Relaxed structures: P-62m TaN(10-10) on Pnma IrGe(001)

4 cells of TaN(10-10) on 3 of IrGe(001), with [0001] along [100]; the film is strained by +2.6% and −4.3% in the plane and +0.1% along its normal. The learned potential PET-MAD placed the film on the substrate, for up to three pairs of terminations. DFT then relaxed up to 6 Å on each side of the interface, with the rest of the substrate held and the rest of the film rigid, and the same atoms of each slab alone.

The interface (24 Ge, 24 Ir, 36 N and 36 Ta atoms), relaxed in r2SCAN+rVV10:
120
Lattice="0 5.5598 0 -10.6524 0 0 0 0 38.4" pbc="T T F"
Ge -9.763 1.665 6.764
Ge -6.212 1.665 6.764
Ge -2.662 1.665 6.764
Ir -7.991 0.021 7.47
Ir -4.441 0.021 7.47
Ir -0.89 0.021 7.47
Ir -7.989 2.823 7.906
Ir -4.438 2.823 7.906
Ir -0.887 2.823 7.906
Ge -9.765 4.479 8.731
Ge -6.214 4.479 8.731
Ge -2.663 4.479 8.731
Ge -7.99 1.095 9.704
Ge -4.439 1.095 9.704
Ge -0.888 1.095 9.704
Ir -9.766 2.783 10.515
Ir -6.215 2.783 10.515
Ir -2.665 2.783 10.515
Ir -9.765 0.006 11.033
Ir -6.215 0.006 11.033
Ir -2.664 0.006 11.033
Ge -7.989 3.842 11.865
Ge -4.439 3.842 11.865
Ge -0.888 3.842 11.865
Ge -9.765 1.717 12.838
Ge -6.214 1.717 12.838
Ge -2.663 1.717 12.838
Ir -7.887 0.019 13.607
Ir -1.012 5.557 13.641
Ir -4.421 5.522 13.748
Ir -7.962 2.83 14.123
Ir -0.94 2.796 14.162
Ir -4.421 2.713 14.258
Ge -9.768 4.608 14.83
Ge -6.179 4.4 15.059
Ge -2.685 4.388 15.131
Ge -7.886 1.133 15.839
Ge -0.986 1.097 15.963
Ge -4.46 1.034 16.19
Ir -9.78 2.697 16.395
Ir -6.18 2.692 16.964
Ir -9.689 0.062 17.066
Ir -2.639 2.678 17.348
Ir -6.546 5.473 17.443
Ir -2.532 5.479 17.468
Ge -8.291 3.538 17.942
Ge -0.546 3.881 17.859
Ge -4.529 4.14 18.027
Ta -6.866 1.429 19.645
Ta -2.078 1.342 19.725
N -0.204 4.081 19.848
N -0.126 1.333 19.873
Ta -2.247 4.13 19.86
Ta -6.879 4.199 19.86
N -4.993 1.38 19.988
N -4.834 4.133 19.958
Ta -10.031 2.719 21.19
Ta -10.063 5.52 21.172
N -8.316 1.356 21.345
Ta -4.584 2.736 21.448
N -8.328 4.155 21.395
Ta -4.575 5.554 21.429
N -2.949 1.361 21.626
N -2.994 4.138 21.722
N -0.321 4.125 22.549
N -5.718 1.359 22.627
N -0.305 1.35 22.558
N -5.723 4.143 22.6
Ta -7.342 2.748 22.736
Ta -7.345 5.535 22.734
Ta -1.909 2.743 22.868
Ta -1.905 5.527 22.861
Ta -9.949 1.354 24.318
N -7.902 1.361 24.29
Ta -4.634 1.356 24.347
N -2.554 1.357 24.341
Ta -9.953 4.133 24.313
N -7.903 4.14 24.288
Ta -4.641 4.136 24.338
N -2.556 4.138 24.347
Ta -7.314 2.751 25.829
Ta -1.988 2.751 25.829
Ta -7.314 5.53 25.829
Ta -1.988 5.53 25.829
N -5.696 1.353 26.08
N -0.369 1.353 26.08
N -5.696 4.133 26.08
N -0.369 4.133 26.08
N -8.36 1.351 27.071
N -3.034 1.351 27.071
N -8.36 4.131 27.071
N -3.034 4.131 27.071
Ta -9.973 2.744 27.33
Ta -4.646 2.744 27.33
Ta -9.973 5.524 27.33
Ta -4.646 5.524 27.33
N -10.559 1.354 28.848
Ta -7.297 1.352 28.813
N -5.233 1.354 28.848
Ta -1.971 1.352 28.813
N -10.559 4.134 28.848
Ta -7.297 4.131 28.813
N -5.233 4.134 28.848
Ta -1.971 4.131 28.813
Ta -9.92 2.745 30.343
Ta -4.594 2.745 30.343
Ta -9.92 5.525 30.343
Ta -4.594 5.525 30.343
N -8.31 1.355 30.672
N -2.984 1.355 30.672
N -8.31 4.135 30.672
N -2.984 4.135 30.672
N -5.584 1.355 31.62
N -0.258 1.355 31.62
Ta -7.085 2.749 31.64
Ta -1.759 2.749 31.64
N -5.584 4.135 31.62
N -0.258 4.135 31.62
Ta -7.085 5.529 31.64
Ta -1.759 5.529 31.64

The strained slab of P-62m TaN(10-10) alone (36 N and 36 Ta atoms), relaxed in r2SCAN+rVV10:
72
Lattice="0 5.5598 0 -10.6524 0 0 0 0 25.6" pbc="T T F"
Ta -7.078 1.289 6.904
Ta -1.752 1.289 6.904
Ta -7.078 4.069 6.904
Ta -1.752 4.069 6.904
N -10.493 1.289 6.988
N -5.167 1.289 6.988
N -10.493 4.069 6.988
N -5.167 4.069 6.988
Ta -9.889 2.679 8.369
Ta -4.562 2.679 8.369
Ta -9.889 5.459 8.369
Ta -4.562 5.459 8.369
N -8.216 1.289 8.595
N -2.89 1.289 8.595
N -8.216 4.069 8.595
N -2.89 4.069 8.595
N -5.581 1.289 9.674
N -0.255 1.289 9.674
N -5.581 4.069 9.674
N -0.255 4.069 9.674
Ta -7.198 2.679 9.885
Ta -1.872 2.679 9.885
Ta -7.198 5.459 9.885
Ta -1.872 5.459 9.885
Ta -9.859 1.287 11.407
N -7.793 1.29 11.396
Ta -4.532 1.287 11.407
N -2.467 1.29 11.396
Ta -9.859 4.067 11.407
N -7.793 4.07 11.396
Ta -4.532 4.067 11.407
N -2.467 4.07 11.396
Ta -7.209 2.681 12.905
Ta -1.883 2.681 12.905
Ta -7.209 5.461 12.905
Ta -1.883 5.461 12.905
N -5.591 1.283 13.156
N -0.265 1.283 13.156
N -5.591 4.063 13.156
N -0.265 4.063 13.156
N -8.255 1.282 14.147
N -2.929 1.282 14.147
N -8.255 4.062 14.147
N -2.929 4.062 14.147
Ta -9.868 2.675 14.407
Ta -4.542 2.675 14.407
Ta -9.868 5.455 14.407
Ta -4.542 5.455 14.407
N -10.454 1.285 15.924
Ta -7.192 1.282 15.889
N -5.128 1.285 15.924
Ta -1.866 1.282 15.889
N -10.454 4.065 15.924
Ta -7.192 4.062 15.889
N -5.128 4.065 15.924
Ta -1.866 4.062 15.889
Ta -9.815 2.676 17.419
Ta -4.489 2.676 17.419
Ta -9.815 5.456 17.419
Ta -4.489 5.456 17.419
N -8.206 1.286 17.749
N -2.879 1.286 17.749
N -8.206 4.066 17.749
N -2.879 4.066 17.749
N -5.479 1.285 18.697
N -0.153 1.285 18.697
Ta -6.98 2.68 18.716
Ta -1.654 2.68 18.716
N -5.479 4.065 18.697
N -0.153 4.065 18.697
Ta -6.98 5.46 18.716
Ta -1.654 5.46 18.716

The interface (24 Ge, 24 Ir, 36 N and 36 Ta atoms), relaxed in r2SCAN+rVV10:
120
Lattice="0 5.5598 0 -10.6524 0 0 0 0 38.4" pbc="T T F"
Ge -9.763 1.665 6.742
Ge -6.212 1.665 6.742
Ge -2.662 1.665 6.742
Ir -7.991 0.021 7.448
Ir -4.441 0.021 7.448
Ir -0.89 0.021 7.448
Ir -7.989 2.823 7.884
Ir -4.438 2.823 7.884
Ir -0.887 2.823 7.884
Ge -9.765 4.479 8.709
Ge -6.214 4.479 8.709
Ge -2.663 4.479 8.709
Ge -7.99 1.095 9.682
Ge -4.439 1.095 9.682
Ge -0.888 1.095 9.682
Ir -9.766 2.783 10.493
Ir -6.215 2.783 10.493
Ir -2.665 2.783 10.493
Ir -9.765 0.006 11.011
Ir -6.215 0.006 11.011
Ir -2.664 0.006 11.011
Ge -7.989 3.842 11.843
Ge -4.439 3.842 11.843
Ge -0.888 3.842 11.843
Ge -9.765 1.717 12.816
Ge -6.214 1.717 12.816
Ge -2.663 1.717 12.816
Ir -8.013 0 13.608
Ir -0.939 5.535 13.638
Ir -4.368 0.007 13.69
Ir -8.01 2.794 14.159
Ir -4.382 2.775 14.15
Ir -0.92 2.751 14.18
Ge -6.189 4.489 14.834
Ge -9.805 4.494 14.932
Ge -2.66 4.413 15.072
Ge -7.944 1.067 15.846
Ge -4.505 1.049 16.037
Ge -0.936 1.012 15.953
Ir -9.852 2.634 16.566
Ir -5.971 2.888 16.576
Ir -2.934 2.82 17.24
Ir -2.652 0.078 17.353
Ir -9.646 5.559 17.361
Ge -7.989 3.647 17.521
Ir -6.663 0.215 17.655
Ge -0.772 3.793 17.896
Ge -4.712 4.335 18.043
Ta -2.604 1.77 19.64
Ta -7.948 1.859 19.586
Ta -7.952 4.64 19.829
Ta -2.696 4.583 19.763
N -6.396 0.464 19.911
N -1.041 3.246 19.896
N -1.108 0.45 20.024
N -6.44 3.208 20.063
N -9.118 0.493 20.836
N -9.134 3.219 20.823
N -3.771 0.462 20.855
N -3.765 3.145 20.876
Ta -5.328 4.591 21.15
Ta -5.395 1.825 21.183
Ta -0.053 1.836 21.178
Ta -0.05 4.636 21.183
Ta -2.704 0.443 22.641
Ta -8.047 0.452 22.628
Ta -8.041 3.222 22.614
Ta -2.712 3.207 22.648
N -5.968 0.432 22.662
N -0.634 0.451 22.694
N -5.965 3.217 22.687
N -0.638 3.228 22.67
Ta -5.357 1.827 24.174
Ta -0.028 1.835 24.175
Ta -5.358 4.609 24.164
Ta -0.025 4.613 24.169
N -9.061 0.445 24.416
N -3.738 0.439 24.416
N -9.056 3.226 24.405
N -3.741 3.222 24.424
N -6.401 0.437 25.413
N -1.075 0.437 25.413
N -6.401 3.217 25.413
N -1.075 3.217 25.413
Ta -8.019 1.836 25.665
Ta -2.693 1.836 25.665
Ta -8.019 4.616 25.665
Ta -2.693 4.616 25.665
N -8.611 0.445 27.18
Ta -5.331 0.442 27.154
N -3.285 0.445 27.18
Ta -0.004 0.442 27.154
N -8.611 3.225 27.18
Ta -5.331 3.222 27.154
N -3.285 3.225 27.18
Ta -0.004 3.222 27.154
Ta -8.002 1.835 28.68
Ta -2.676 1.835 28.68
Ta -8.002 4.615 28.68
Ta -2.676 4.615 28.68
N -6.378 0.444 28.888
N -1.051 0.444 28.888
N -6.378 3.224 28.888
N -1.051 3.224 28.888
N -9.022 0.443 29.988
N -3.696 0.443 29.988
N -9.022 3.223 29.988
N -3.696 3.223 29.988
Ta -5.373 1.836 30.202
Ta -0.046 1.836 30.202
Ta -5.373 4.615 30.202
Ta -0.046 4.615 30.202
N -6.015 0.445 31.589
N -0.689 0.445 31.589
N -6.015 3.225 31.589
N -0.689 3.225 31.589
Ta -7.905 0.447 31.687
Ta -2.579 0.447 31.687
Ta -7.905 3.227 31.687
Ta -2.579 3.227 31.687

The strained slab of P-62m TaN(10-10) alone (36 N and 36 Ta atoms), relaxed in r2SCAN+rVV10:
72
Lattice="0 5.5598 0 -10.6524 0 0 0 0 25.6" pbc="T T F"
Ta -7.878 1.843 6.841
Ta -2.552 1.843 6.841
Ta -7.878 4.622 6.841
Ta -2.552 4.622 6.841
N -6.376 0.452 6.977
N -1.049 0.452 6.977
N -6.376 3.231 6.977
N -1.049 3.231 6.977
N -9.085 0.452 7.86
N -3.759 0.452 7.86
N -9.085 3.232 7.86
N -3.759 3.232 7.86
Ta -5.33 1.841 8.202
Ta -0.004 1.841 8.202
Ta -5.33 4.621 8.202
Ta -0.004 4.621 8.202
Ta -8.019 0.452 9.672
N -5.951 0.451 9.702
Ta -2.693 0.452 9.672
N -0.625 0.451 9.702
Ta -8.019 3.232 9.672
N -5.951 3.231 9.702
Ta -2.693 3.232 9.672
N -0.625 3.231 9.702
Ta -5.342 1.841 11.203
Ta -0.016 1.841 11.203
Ta -5.342 4.621 11.203
Ta -0.016 4.621 11.203
N -9.05 0.454 11.446
N -3.724 0.454 11.446
N -9.05 3.233 11.446
N -3.724 3.233 11.446
N -6.388 0.447 12.445
N -1.062 0.447 12.445
N -6.388 3.227 12.445
N -1.062 3.227 12.445
Ta -8.006 1.846 12.697
Ta -2.68 1.846 12.697
Ta -8.006 4.626 12.697
Ta -2.68 4.626 12.697
Ta -10.644 0.452 14.186
N -8.598 0.455 14.211
Ta -5.318 0.452 14.186
N -3.272 0.455 14.211
Ta -10.644 3.232 14.186
N -8.598 3.235 14.211
Ta -5.318 3.232 14.186
N -3.272 3.235 14.211
Ta -7.989 1.845 15.711
Ta -2.663 1.845 15.711
Ta -7.989 4.625 15.711
Ta -2.663 4.625 15.711
N -6.365 0.454 15.919
N -1.038 0.454 15.919
N -6.365 3.234 15.919
N -1.038 3.234 15.919
N -9.009 0.454 17.02
N -3.683 0.454 17.02
N -9.009 3.233 17.02
N -3.683 3.233 17.02
Ta -5.36 1.846 17.233
Ta -0.034 1.846 17.233
Ta -5.36 4.626 17.233
Ta -0.034 4.626 17.233
N -6.002 0.455 18.62
N -0.676 0.455 18.62
N -6.002 3.235 18.62
N -0.676 3.235 18.62
Ta -7.892 0.457 18.718
Ta -2.566 0.457 18.718
Ta -7.892 3.237 18.718
Ta -2.566 3.237 18.718

The interface (24 Ge, 24 Ir, 36 N and 36 Ta atoms), relaxed in r2SCAN+rVV10:
120
Lattice="0 5.5598 0 -10.6524 0 0 0 0 38.4" pbc="T T F"
Ge -9.763 1.665 6.58
Ge -6.212 1.665 6.58
Ge -2.662 1.665 6.58
Ir -7.991 0.021 7.285
Ir -4.441 0.021 7.285
Ir -0.89 0.021 7.285
Ir -7.989 2.823 7.722
Ir -4.438 2.823 7.722
Ir -0.887 2.823 7.722
Ge -9.765 4.479 8.546
Ge -6.214 4.479 8.546
Ge -2.663 4.479 8.546
Ge -7.99 1.095 9.519
Ge -4.439 1.095 9.519
Ge -0.888 1.095 9.519
Ir -9.766 2.783 10.331
Ir -6.215 2.783 10.331
Ir -2.665 2.783 10.331
Ir -9.765 0.006 10.848
Ir -6.215 0.006 10.848
Ir -2.664 0.006 10.848
Ge -7.989 3.842 11.681
Ge -4.439 3.842 11.681
Ge -0.888 3.842 11.681
Ge -9.765 1.717 12.653
Ge -6.214 1.717 12.653
Ge -2.663 1.717 12.653
Ir -7.955 0.024 13.38
Ir -1.044 5.529 13.515
Ir -4.37 5.542 13.567
Ir -7.986 2.817 13.918
Ir -4.405 2.743 14.042
Ir -0.939 2.764 14.012
Ge -9.788 4.58 14.671
Ge -6.204 4.499 14.763
Ge -2.702 4.378 14.986
Ge -7.894 0.995 15.617
Ge -1.018 1.116 15.858
Ge -4.527 1.103 15.959
Ir -9.605 2.69 16.259
Ir -6.365 2.829 16.485
Ir -9.742 0.062 16.936
Ir -2.771 2.678 17.079
Ir -6.44 0.149 17.369
Ir -2.698 5.473 17.363
Ge -0.629 3.742 17.526
Ge -8.212 3.816 17.785
Ge -4.71 3.938 17.89
N -5.668 0.654 19.404
N -0.44 3.377 19.432
N -0.427 0.621 19.507
N -5.599 3.407 19.536
Ta -1.944 1.94 19.558
Ta -7.126 2.032 19.583
Ta -1.912 4.802 19.714
Ta -7.12 4.807 19.822
Ta -9.97 0.615 21.114
Ta -4.649 0.62 21.12
N -2.606 0.622 21.142
N -7.9 0.654 21.129
Ta -9.961 3.391 21.086
N -2.591 3.356 21.131
N -7.894 3.376 21.163
Ta -4.623 3.384 21.225
Ta -2.01 1.997 22.645
Ta -7.339 2.006 22.653
Ta -7.342 4.787 22.677
Ta -2.013 4.774 22.654
N -5.712 0.617 22.906
N -0.383 0.612 22.887
N -5.726 3.394 22.949
N -0.376 3.389 22.869
N -8.394 0.616 23.902
N -3.055 0.611 23.901
N -8.393 3.389 23.906
N -3.058 3.386 23.899
Ta -10.007 2.005 24.142
Ta -10.005 4.782 24.14
Ta -4.673 2.001 24.156
Ta -4.67 4.787 24.156
N -10.598 0.618 25.657
Ta -7.327 0.604 25.654
N -5.272 0.618 25.657
Ta -2.001 0.604 25.654
N -10.598 3.398 25.657
Ta -7.327 3.384 25.654
N -5.272 3.398 25.657
Ta -2.001 3.384 25.654
Ta -10.002 2.005 27.17
Ta -4.676 2.005 27.17
Ta -10.002 4.785 27.17
Ta -4.676 4.785 27.17
N -8.382 0.611 27.399
N -3.056 0.611 27.399
N -8.382 3.391 27.399
N -3.056 3.391 27.399
N -5.709 0.613 28.433
N -0.383 0.613 28.433
N -5.709 3.392 28.433
N -0.383 3.392 28.433
Ta -7.332 2.003 28.638
Ta -2.006 2.003 28.638
Ta -7.332 4.783 28.638
Ta -2.006 4.783 28.638
Ta -9.955 0.612 30.199
N -7.904 0.612 30.171
Ta -4.629 0.612 30.199
N -2.578 0.612 30.171
Ta -9.955 3.392 30.199
N -7.904 3.392 30.171
Ta -4.629 3.392 30.199
N -2.578 3.392 30.171
Ta -7.072 2.004 31.532
Ta -1.746 2.004 31.532
Ta -7.072 4.784 31.532
Ta -1.746 4.784 31.532
N -5.686 0.613 31.852
N -0.36 0.613 31.852
N -5.686 3.393 31.852
N -0.36 3.393 31.852

The strained slab of P-62m TaN(10-10) alone (36 N and 36 Ta atoms), relaxed in r2SCAN+rVV10:
72
Lattice="0 5.5598 0 -10.6524 0 0 0 0 25.6" pbc="T T F"
N -5.886 0.626 6.563
N -0.559 0.626 6.563
N -5.886 3.405 6.563
N -0.56 3.405 6.563
Ta -7.222 2.016 6.922
Ta -1.896 2.015 6.922
Ta -7.22 4.795 6.923
Ta -1.894 4.795 6.923
Ta -10.066 0.626 8.228
Ta -4.739 0.626 8.228
Ta -10.066 3.405 8.228
Ta -4.739 3.405 8.228
N -8.024 0.625 8.33
N -2.697 0.625 8.33
N -8.024 3.405 8.33
N -2.697 3.405 8.33
Ta -7.427 2.015 9.816
Ta -2.101 2.015 9.816
Ta -7.427 4.795 9.816
Ta -2.101 4.795 9.816
N -5.783 0.626 10.022
N -0.457 0.626 10.022
N -5.783 3.406 10.023
N -0.457 3.406 10.022
N -8.476 0.625 11.054
N -3.15 0.625 11.054
N -8.476 3.405 11.054
N -3.15 3.405 11.054
Ta -10.086 2.018 11.285
Ta -4.76 2.018 11.285
Ta -10.086 4.797 11.285
Ta -4.76 4.797 11.285
Ta -7.411 0.618 12.797
N -5.356 0.632 12.799
Ta -2.085 0.618 12.797
N -0.03 0.632 12.799
Ta -7.411 3.398 12.797
N -5.356 3.412 12.799
Ta -2.085 3.398 12.797
N -0.03 3.412 12.799
Ta -10.086 2.018 14.312
Ta -4.76 2.018 14.312
Ta -10.086 4.798 14.312
Ta -4.76 4.798 14.312
N -8.467 0.625 14.541
N -3.141 0.625 14.541
N -8.467 3.405 14.541
N -3.141 3.405 14.541
N -5.793 0.626 15.575
N -0.467 0.626 15.575
N -5.793 3.406 15.575
N -0.467 3.406 15.575
Ta -7.417 2.017 15.78
Ta -2.09 2.017 15.78
Ta -7.417 4.796 15.78
Ta -2.09 4.796 15.78
Ta -10.039 0.626 17.341
N -7.989 0.626 17.313
Ta -4.713 0.626 17.341
N -2.662 0.626 17.313
Ta -10.039 3.406 17.341
N -7.989 3.406 17.313
Ta -4.713 3.406 17.341
N -2.662 3.406 17.313
Ta -7.156 2.018 18.675
Ta -1.83 2.018 18.675
Ta -7.156 4.797 18.675
Ta -1.83 4.797 18.675
N -5.771 0.627 18.994
N -0.445 0.627 18.994
N -5.771 3.407 18.994
N -0.445 3.407 18.994
